Relaxed structures: amorphous Ca70Zr20Fe10

A learned potential made each cell by melting and quenching, and DFT then relaxed it at 0 K.

A cell of the glass, with its volume free (70 Ca, 10 Fe and 20 Zr atoms), relaxed in r2SCAN:
100
Lattice="15.3639 0 0 0 15.3639 0 0 0 15.3639" pbc="T T T"
Ca 9.912 2.498 0.121
Ca 1.492 5.418 0.39
Ca 0.979 9.212 0.37
Ca 6.305 5.173 0.453
Ca 13.323 7.021 0.586
Ca 10.198 11.983 0.616
Ca 5.792 1.395 0.764
Ca 1.453 1.68 0.792
Ca 7.224 9.026 0.828
Ca 9.957 5.629 1.854
Ca 6.881 12.979 1.93
Ca 4.07 8.069 2.232
Ca 12.961 2.79 2.301
Ca 13.839 11.235 2.299
Ca 3.138 13.987 2.254
Ca 9.478 0.331 2.792
Ca 10.951 9.004 2.81
Ca 14.749 14.68 2.936
Ca 3.835 4.012 3.048
Zr 7.688 3.268 3.125
Zr 7.138 6.581 3.482
Ca 1.144 6.619 3.923
Ca 1.747 10.669 4.207
Ca 12.869 5.87 4.33
Ca 10.771 12.509 4.29
Ca 5.589 0.681 4.396
Fe 8.589 4.949 4.51
Ca 7.751 9.794 4.519
Ca 0.365 2.827 4.826
Zr 10.388 3.372 4.898
Ca 5.004 11.876 5.004
Ca 12.236 0.548 5.387
Fe 7.881 2.454 5.456
Zr 9.827 6.919 5.461
Zr 5.859 4.456 5.58
Zr 4.907 7.832 5.585
Fe 7.248 6.844 5.833
Ca 14.047 9 5.769
Ca 1.848 14.268 5.822
Ca 8.385 14.68 6.155
Ca 13.929 12.667 6.273
Ca 3.364 2.071 6.771
Zr 12.912 3.79 6.805
Zr 1.864 8.249 6.808
Zr 3.183 5.479 6.852
Fe 10.838 4.941 7.002
Ca 10.646 9.93 7.008
Zr 15.346 5.584 7.138
Zr 8.314 4.665 7.199
Zr 7.203 8.568 7.56
Zr 6.76 1.98 7.652
Zr 12.265 6.835 7.761
Zr 4.461 10.067 7.775
Fe 6.019 6.125 7.895
Ca 4.974 14.072 7.928
Fe 9.471 7.176 8.046
Fe 4.243 7.638 8.108
Ca 10.19 2.115 8.217
Fe 5.149 3.938 8.176
Ca 1.318 11.239 8.266
Ca 14.35 0.903 8.409
Ca 11.193 13.715 8.559
Ca 7.729 11.674 8.79
Fe 1.889 6.331 8.923
Zr 15.127 7.652 9.181
Ca 1.572 3.48 9.404
Fe 7.755 6.584 9.511
Zr 10.189 5.278 9.569
Ca 13.195 10.496 9.635
Zr 7.096 4.107 9.904
Zr 2.704 8.454 9.873
Ca 1.919 14.562 9.852
Ca 13.491 4.412 10.095
Zr 4.306 5.623 10.063
Ca 4.626 1.769 10.338
Ca 5.914 8.741 10.546
Ca 9.812 8.691 10.501
Ca 7.771 15.032 10.452
Ca 4.207 11.866 10.984
Ca 14.025 13.703 11.393
Ca 11.28 1.331 11.797
Ca 1.123 6.091 11.991
Ca 13.105 7.541 12.015
Ca 10.55 12.429 11.994
Ca 0.91 10.295 12.062
Ca 0.678 1.409 12.43
Ca 7.359 6.363 12.537
Ca 7.441 2.57 12.844
Ca 10.575 5.037 12.995
Ca 7.31 11.206 13.126
Ca 3.813 3.674 13.33
Ca 4.282 14.831 13.405
Ca 4.002 7.854 13.587
Ca 13.206 10.84 14.016
Ca 13.751 3.653 14.087
Ca 8.423 14.679 14.245
Ca 10.215 8.618 14.252
Ca 0.777 13.279 14.667
Ca 12.634 14.962 15.044
Ca 4.089 11.295 15.107

A cell of the glass, with its volume free (70 Ca, 10 Fe and 20 Zr atoms), relaxed in r2SCAN:
100
Lattice="15.3555 0 0 0 15.3555 0 0 0 15.3555" pbc="T T T"
Ca 3.963 15.314 0.143
Ca 6.304 12.079 0.343
Ca 2.383 10.893 0.801
Ca 12.847 4.828 0.903
Ca 11.98 8.843 1.019
Ca 0.24 7.425 1.062
Ca 5.248 8.506 1.082
Ca 13.286 12.552 1.546
Ca 3.597 5.192 1.712
Ca 14.035 1.495 2.177
Ca 9.542 6.014 2.236
Ca 6.366 2.876 2.382
Ca 9.947 2.094 2.511
Ca 9.593 13.844 2.546
Ca 8.139 10.134 2.994
Ca 2.689 1.711 3.365
Ca 1.215 13.645 3.412
Ca 6.016 14.565 3.371
Ca 15.284 10.191 3.616
Ca 0.304 4.794 3.809
Ca 4.515 11.154 3.853
Ca 6.341 6.771 3.97
Ca 12.982 7.136 4.109
Ca 2.685 7.856 4.293
Zr 12.068 3.581 4.437
Ca 11.627 10.691 4.431
Ca 12.468 14.894 4.775
Fe 10.719 5.682 5.074
Zr 8.504 4.277 5.28
Zr 9.303 7.87 5.406
Ca 4.018 4.523 5.585
Ca 9.177 0.836 5.761
Ca 8.733 12.378 5.751
Ca 14.957 2.115 6.02
Ca 5.664 1.443 6.334
Fe 10.495 3.442 6.392
Zr 6.417 9.389 6.352
Fe 11.543 7.499 6.7
Ca 14.386 12.442 6.67
Ca 2.326 14.693 6.741
Ca 2.382 10.68 6.832
Zr 12.857 5.032 6.875
Ca 5.56 12.99 6.98
Fe 8.67 9.73 7.125
Zr 7.284 6.407 7.25
Ca 14.313 8.685 7.169
Fe 10.009 5.612 7.389
Zr 11.905 2.002 7.627
Zr 11.103 10.084 7.626
Ca 0.766 5.745 7.706
Ca 4.075 7.483 7.92
Fe 9.597 7.845 8.085
Ca 11.34 13.601 8.301
Zr 9.012 3.267 8.408
Ca 2.229 2.531 8.602
Zr 8.287 11.525 8.901
Ca 5.647 3.806 8.953
Fe 11.359 4.052 8.96
Ca 8.001 15.137 9.074
Ca 14.491 0.343 9.178
Zr 11.924 6.81 9.318
Zr 7.152 8.626 9.312
Zr 13.659 3.883 9.618
Ca 4.796 11.026 9.777
Ca 1.217 12.678 9.823
Zr 8.745 5.99 9.958
Ca 4.423 15.262 10.084
Zr 9.998 9.267 10.327
Ca 13.27 10.361 10.315
Ca 1.577 8.793 10.656
Ca 11.044 1.194 10.856
Fe 7.702 10.547 11.077
Ca 5.194 6.374 11.258
Zr 11.058 4.517 11.381
Ca 1.423 4.756 11.396
Ca 10.206 12.502 11.575
Ca 7.758 2.891 11.727
Fe 10.775 7.147 11.651
Ca 1.496 0.871 12.073
Ca 6.794 13.161 12.154
Ca 13.692 13.672 12.243
Zr 8.219 7.896 12.338
Ca 13.699 6.719 12.548
Ca 13.656 2.643 13.026
Ca 5.481 9.691 13.015
Ca 2.942 12.63 12.951
Zr 11.049 9.383 13.137
Fe 8.597 10.353 13.089
Ca 4.408 3.089 13.346
Zr 10.487 6.522 13.899
Ca 2.712 7.17 13.919
Ca 14.791 10.395 13.871
Ca 10.044 3.249 14.476
Ca 6.967 5.588 14.721
Ca 7.725 0.34 14.949
Ca 11.63 15.337 14.922
Zr 8.691 8.697 15.111
Ca 10.01 11.913 15.097
Ca 0.391 14.606 15.155
Ca 1.134 3.364 15.258

A cell of the glass, with its volume free (70 Ca, 10 Fe and 20 Zr atoms), relaxed in r2SCAN:
100
Lattice="15.3068 0 0 0 15.3068 0 0 0 15.3068" pbc="T T T"
Ca 9.336 5.704 0.126
Ca 6.431 12.261 0.818
Ca 5.51 5.909 1.062
Ca 10.042 13.521 1.228
Ca 14.674 13.559 1.5
Ca 0.434 9.849 1.781
Ca 4.749 0.061 1.912
Ca 14.858 2.816 1.887
Zr 6.774 3.005 1.887
Ca 8.445 9.139 1.885
Ca 12.052 10.437 1.922
Ca 10.346 2.628 1.968
Ca 12.892 6.546 2.105
Ca 4.371 9.542 2.427
Ca 1.584 6.418 2.515
Ca 3.413 3.154 2.879
Ca 2.315 13.113 3.622
Ca 8.58 5.586 3.665
Ca 12.154 15.124 3.686
Ca 7.818 0.165 3.777
Ca 9.741 11.887 4.544
Ca 14.049 11.497 4.823
Ca 12.819 4.002 4.921
Ca 4.47 6.55 4.926
Ca 11.102 8.047 4.919
Ca 5.779 12.225 4.893
Ca 0.148 0.75 5.271
Ca 6.268 3.46 5.303
Ca 14.763 7.649 5.38
Ca 2.408 9.999 5.596
Ca 7.502 8.728 5.823
Ca 1.211 4.167 5.877
Ca 4.008 0.624 5.969
Ca 10.201 1.888 6.141
Ca 13.002 14.074 7.1
Ca 8.434 14.093 7.17
Ca 9.057 5.308 7.372
Ca 1.384 13.368 7.625
Ca 11.112 10.381 7.675
Zr 5.703 5.946 8.145
Ca 12.633 5.893 8.086
Ca 2.38 7.083 8.119
Zr 13.679 2.09 8.327
Ca 5.035 9.779 8.301
Ca 6.786 2.08 8.443
Zr 3.608 3.722 8.361
Ca 14.782 10.146 8.356
Zr 1.558 1.534 8.647
Ca 4.991 13.487 8.6
Fe 14.776 0.026 9.138
Zr 0.49 4.538 9.334
Ca 8.268 8.123 9.619
Ca 11.115 14.007 9.736
Ca 10.164 2.448 9.794
Ca 8.226 11.539 9.777
Fe 4.008 5.486 10.071
Zr 4.229 1.053 10.44
Zr 14.428 13.122 10.433
Fe 14.981 2.475 10.452
Fe 5.144 3.37 10.539
Zr 7.147 4.981 10.505
Ca 2.185 9.541 10.735
Zr 5.088 7.396 10.887
Ca 7.455 14.776 10.901
Ca 14.182 7.41 10.978
Zr 13.121 3.873 11.051
Ca 2.492 12.922 11.23
Zr 13.336 0.623 11.271
Zr 2.396 3.29 11.334
Ca 11.879 10.757 11.253
Zr 1.313 0.458 11.478
Ca 10.403 6.089 11.603
Zr 2.175 6.26 11.672
Fe 0.013 4.826 11.953
Ca 5.524 10.967 12.185
Zr 6.763 2.416 12.315
Fe 12.897 13.388 12.263
Fe 4.171 2.164 12.89
Zr 4.968 4.827 12.889
Fe 7.758 4.964 12.907
Ca 10.226 14.436 12.955
Zr 15.102 2.5 13.059
Ca 15.014 10.736 13.123
Ca 9.957 2.826 13.263
Zr 14.985 14.144 13.343
Ca 4.875 14.643 13.346
Ca 7.332 7.879 13.409
Ca 9.178 11.149 13.736
Ca 3.459 8.373 14.174
Ca 11.742 8.512 14.234
Ca 12.894 4.609 14.336
Ca 15.302 7.096 14.357
Zr 12.507 12.423 14.426
Fe 7.124 3.758 14.742
Ca 2.24 4.318 14.665
Ca 12.682 0.67 14.898
Ca 2.062 0.785 14.955
Ca 7.67 0.688 15.109
Fe 5.06 2.745 15.099
Ca 2.645 12.228 15.059

A cell of the glass, with its volume free (70 Ca, 10 Fe and 20 Zr atoms), relaxed in r2SCAN:
100
Lattice="15.3406 0 0 0 15.3406 0 0 0 15.3406" pbc="T T T"
Ca 11.136 11.426 0.091
Fe 1.539 0.728 0.271
Zr 14.331 0.524 0.35
Ca 10.37 2.199 0.46
Ca 14.873 12.413 0.674
Zr 0.82 3.2 0.836
Fe 14.338 5.127 0.777
Fe 13.294 2.95 0.86
Ca 8.225 14.517 0.954
Ca 9.904 8.184 1.093
Ca 6.459 2.867 1.164
Zr 11.796 14.551 1.442
Ca 7.648 11.081 1.628
Ca 4.596 14.829 1.591
Ca 1.585 9.284 1.653
Zr 11.899 4.897 2.126
Zr 13.082 9.537 2.064
Ca 5.617 8.021 2.229
Zr 1.329 14.655 2.315
Zr 14.356 6.818 2.537
Fe 15.178 1.449 2.556
Ca 2.054 5.838 2.712
Fe 13.96 14.351 2.742
Fe 12.651 12.259 2.754
Fe 10.856 10.11 2.984
Zr 12.596 1.673 3.183
Ca 8.701 5.622 3.354
Zr 10.176 12.54 3.391
Ca 2.642 2.171 3.471
Ca 4.193 11.373 3.609
Ca 9.271 1.491 3.74
Zr 14.483 3.833 3.661
Zr 11.645 7.526 4.097
Ca 0.048 12.01 4.183
Ca 5.096 4.893 4.421
Zr 15.053 0.265 4.71
Zr 12.147 14.256 4.693
Ca 8.631 9.579 4.762
Ca 7.125 13.568 4.775
Fe 13.518 5.913 4.851
Zr 12.228 10.715 4.895
Zr 11.617 4.403 5.082
Ca 15 8.525 5.299
Ca 2.961 14.179 5.381
Ca 3.421 8.247 5.542
Ca 5.689 1.501 5.72
Ca 1.156 5.083 6.09
Ca 8.241 4.083 6.557
Ca 13.25 1.929 6.742
Ca 6.715 7.342 6.813
Ca 9.502 0.338 7.019
Ca 10.133 12.042 7.17
Ca 5.863 11.074 7.283
Ca 1.959 1.771 7.371
Ca 10.372 7.274 7.354
Ca 13.947 13.142 7.441
Ca 2.096 11.302 7.622
Ca 13.509 5.692 7.895
Ca 4.399 4.677 8.259
Ca 13.192 9.537 8.361
Ca 4.709 14.417 8.584
Ca 1.384 7.762 8.767
Ca 10.729 3.362 8.973
Ca 6.861 2.032 9.364
Ca 8.327 9.714 9.792
Ca 11.929 15.249 9.889
Ca 4.816 8.161 9.954
Ca 0.907 14.626 9.954
Ca 8.161 13.738 10.089
Ca 14.8 3.017 10.26
Ca 8.04 5.84 10.285
Ca 0.408 11.029 10.94
Ca 11.607 11.652 10.979
Ca 3.394 1.743 11.062
Ca 4.51 11.695 11.177
Ca 2.25 5.28 11.527
Ca 14.362 7.219 11.541
Ca 11.531 5.127 11.932
Ca 8.961 2.211 12.247
Ca 5.728 4.067 12.587
Ca 10.533 8.545 12.7
Ca 13.971 13.836 12.851
Ca 2.596 8.742 13.025
Ca 12.512 1.81 13.1
Ca 5.973 15.18 13.122
Ca 7.869 11.587 13.196
Zr 0.81 1.687 13.312
Ca 10.325 14.322 13.356
Ca 6.564 8.155 13.474
Zr 14.419 4.301 13.679
Ca 2.3 13.978 13.72
Fe 1.728 4.117 13.988
Ca 14.156 9.665 14.018
Ca 8.99 5.312 14.554
Zr 3.434 2.201 14.699
Fe 11.996 4.409 14.817
Zr 0.651 6.534 14.913
Zr 12.794 6.807 15.076
Ca 4.462 11.265 15.113
Ca 4.002 5.644 15.19

A cell of the glass, with its volume free (70 Ca, 10 Fe and 20 Zr atoms), relaxed in r2SCAN:
100
Lattice="15.3296 0 0 0 15.3296 0 0 0 15.3296" pbc="T T T"
Ca 7.082 0.464 0.159
Fe 13.079 10.994 0.209
Zr 6.063 9.664 0.478
Fe 8.471 10.925 0.479
Zr 0.575 10.078 0.633
Zr 11.59 13.075 0.576
Ca 1.678 14.911 0.581
Fe 14.666 12.738 0.747
Zr 12.527 8.558 0.827
Ca 10.917 1.127 0.895
Ca 4.193 2.759 0.876
Ca 15.112 3.082 1.054
Zr 15.139 6.835 1.065
Ca 12.166 5.055 1.493
Fe 2.161 7.612 1.462
Zr 5.994 12.193 1.577
Zr 8.723 13.219 1.683
Ca 8.828 8.039 1.808
Ca 8.124 4.109 1.989
Zr 13.831 14.695 2.065
Ca 5.013 6.838 2.29
Zr 3.603 9.936 2.301
Zr 10.584 10.829 2.435
Zr 13.472 11.65 2.74
Fe 8.074 10.763 2.821
Ca 1.477 12.529 3.078
Ca 4.82 14.748 3.134
Ca 2.257 5.152 3.323
Zr 11.2 13.8 3.438
Ca 8.468 0.678 3.715
Zr 6.099 9.809 3.667
Ca 0.735 8.682 3.787
Ca 1.368 1.412 3.911
Ca 12.661 8.547 4.093
Ca 12.383 2.009 4.19
Ca 5.382 2.853 4.532
Ca 10.523 5.733 4.602
Ca 14.374 5.201 4.766
Ca 7.753 12.626 5.027
Ca 9.008 9.09 5.346
Ca 14.158 14.101 5.397
Ca 6.583 6.174 5.494
Ca 3.644 8.267 5.666
Ca 3.915 11.903 5.807
Ca 8.931 3.104 6.225
Ca 11.375 11.645 6.241
Ca 3.559 0.357 6.597
Ca 15.095 10.616 6.567
Ca 2.785 4.187 6.929
Ca 15.184 1.969 7.24
Ca 11.102 0.059 7.27
Ca 7.069 0.107 7.355
Ca 12.424 7.929 7.561
Ca 12.321 4.118 7.721
Ca 0.648 7.024 7.715
Ca 9.034 6.35 8.053
Ca 6.52 9.944 8.072
Ca 1.033 13.718 8.232
Ca 6.086 3.487 8.642
Ca 4.576 6.868 9.013
Ca 2.423 10.135 9.242
Ca 8.831 13.038 9.596
Ca 4.743 13.201 9.665
Ca 13.071 12.247 9.794
Ca 10.114 9.554 9.933
Ca 2.763 1.418 9.97
Ca 9.736 2.726 9.969
Ca 13.639 0.774 10.371
Ca 15.031 4.546 10.541
Ca 11.487 6.164 10.924
Ca 14.419 8.772 10.883
Ca 6.819 0.643 11.199
Ca 7.552 6.2 11.203
Ca 1.323 13.357 11.792
Ca 2.32 6.697 11.909
Ca 4.997 9.856 11.997
Ca 4.71 3.639 12.371
Ca 10.298 0.125 12.667
Ca 10.749 12.078 12.791
Zr 1.552 10.103 12.975
Ca 1.303 2.472 13.246
Zr 11.964 9.064 13.187
Ca 12.663 3.249 13.308
Ca 8.458 9.216 13.334
Zr 14.175 11.45 13.284
Ca 4.12 14.858 13.445
Ca 8.453 3.279 13.496
Zr 13.68 6.592 13.64
Ca 7.157 12.633 13.619
Ca 13.9 14.845 13.963
Fe 0.264 5.243 14.079
Fe 0.9 7.684 14.215
Fe 14.286 9.042 14.174
Ca 10.177 6.316 14.28
Ca 6.043 6.3 14.433
Fe 0.973 12.35 14.519
Zr 3.343 8.611 14.764
Zr 2.417 5.535 15.149
Zr 3.33 11.662 15.133
Fe 10.734 10.354 15.156

A cell of the glass, with its volume free (70 Ca, 10 Fe and 20 Zr atoms), relaxed in r2SCAN:
100
Lattice="15.3672 0 0 0 15.3672 0 0 0 15.3672" pbc="T T T"
Ca 2.723 2.552 0.136
Zr 11.824 5.196 0.178
Ca 15.118 4.46 1.007
Ca 10.37 11.611 0.975
Ca 8.03 14.272 1.149
Ca 3.135 6.19 1.303
Ca 7.051 9.88 1.387
Ca 6.274 3.285 1.508
Ca 13.861 10.951 1.849
Ca 1.394 13.186 1.811
Ca 10.831 8.175 1.887
Ca 4.475 0.106 2.115
Ca 12.099 14.858 2.066
Fe 12.994 6.181 2.214
Ca 3.529 9.806 2.639
Ca 12.325 3.177 2.849
Ca 9.399 4.922 2.802
Ca 15.323 7.784 3.077
Ca 0.221 1.156 3.237
Ca 6.042 6.756 3.482
Ca 8.594 1.346 3.908
Ca 5.885 12.732 4.045
Ca 3.413 3.164 4.125
Zr 12.179 6.127 4.601
Ca 8.76 10.041 4.662
Ca 15.244 4.584 4.785
Ca 12.363 9.718 4.916
Ca 10.137 13.452 4.949
Ca 13.978 13.451 5.218
Ca 1.184 10.642 5.277
Ca 2.321 14.375 5.289
Ca 2.85 6.854 5.507
Zr 8.712 6.866 5.457
Ca 12.168 1.6 5.937
Zr 10.244 4.346 5.907
Ca 5.402 9.634 5.96
Ca 6.887 3.902 6.135
Ca 5.311 0.405 6.685
Ca 14.516 7.848 7
Ca 0.281 1.769 7.207
Zr 11.103 7.171 7.191
Zr 12.948 4.828 7.25
Zr 6.036 6.842 7.46
Ca 7.52 12.441 7.606
Fe 8.49 6.047 7.681
Ca 8.841 0.914 7.822
Ca 11.069 11.07 7.879
Ca 3.661 12.212 7.85
Ca 3.446 3.951 7.962
Zr 8.491 8.765 7.959
Zr 10.21 4.047 8.633
Ca 12.219 14.461 8.611
Ca 2.46 8.779 8.682
Ca 14.969 11.618 8.766
Ca 2.467 15.219 9.388
Zr 7.324 4.945 9.541
Fe 12.411 5.769 9.607
Fe 7.073 7.462 9.569
Zr 12.301 8.536 9.62
Ca 13.107 2.67 9.71
Ca 0.11 5.6 9.67
Zr 9.829 6.748 10.144
Ca 5.901 10.011 10.121
Ca 5.804 2.135 10.357
Ca 4.359 6.383 10.585
Ca 9.41 13.282 10.62
Ca 5.613 13.849 10.708
Zr 9.396 9.833 10.886
Fe 10.991 4.477 11.134
Zr 12.273 11.301 11.226
Ca 14.596 14.912 11.331
Ca 9.877 1.643 11.378
Ca 1.773 2.734 11.64
Ca 14.919 9.045 11.705
Ca 2.602 11.498 11.652
Fe 11.468 8.764 11.93
Zr 7.399 7.408 11.991
Zr 8.436 4.502 12.263
Zr 12.648 6.469 12.303
Fe 9.831 7.06 12.754
Fe 10.454 11.223 12.864
Ca 13.197 3.247 13.144
Ca 1.223 6.047 13.334
Ca 7.499 11.948 13.32
Ca 2.743 14.877 13.337
Fe 10.585 4.905 13.436
Ca 5.145 4.56 13.459
Ca 11.426 14.018 13.645
Ca 6.387 0.808 13.791
Ca 14.792 12.368 13.833
Ca 4.809 8.646 13.911
Zr 9.271 9.266 13.924
Zr 12.388 9.899 14.056
Fe 11.383 7.483 14.396
Ca 14.822 0.594 15.017
Ca 9.753 2.397 15.137
Ca 1.289 9.502 15.095
Ca 8.181 6.269 15.16
Zr 13.807 7.426 15.338
Ca 4.49 12.322 15.281
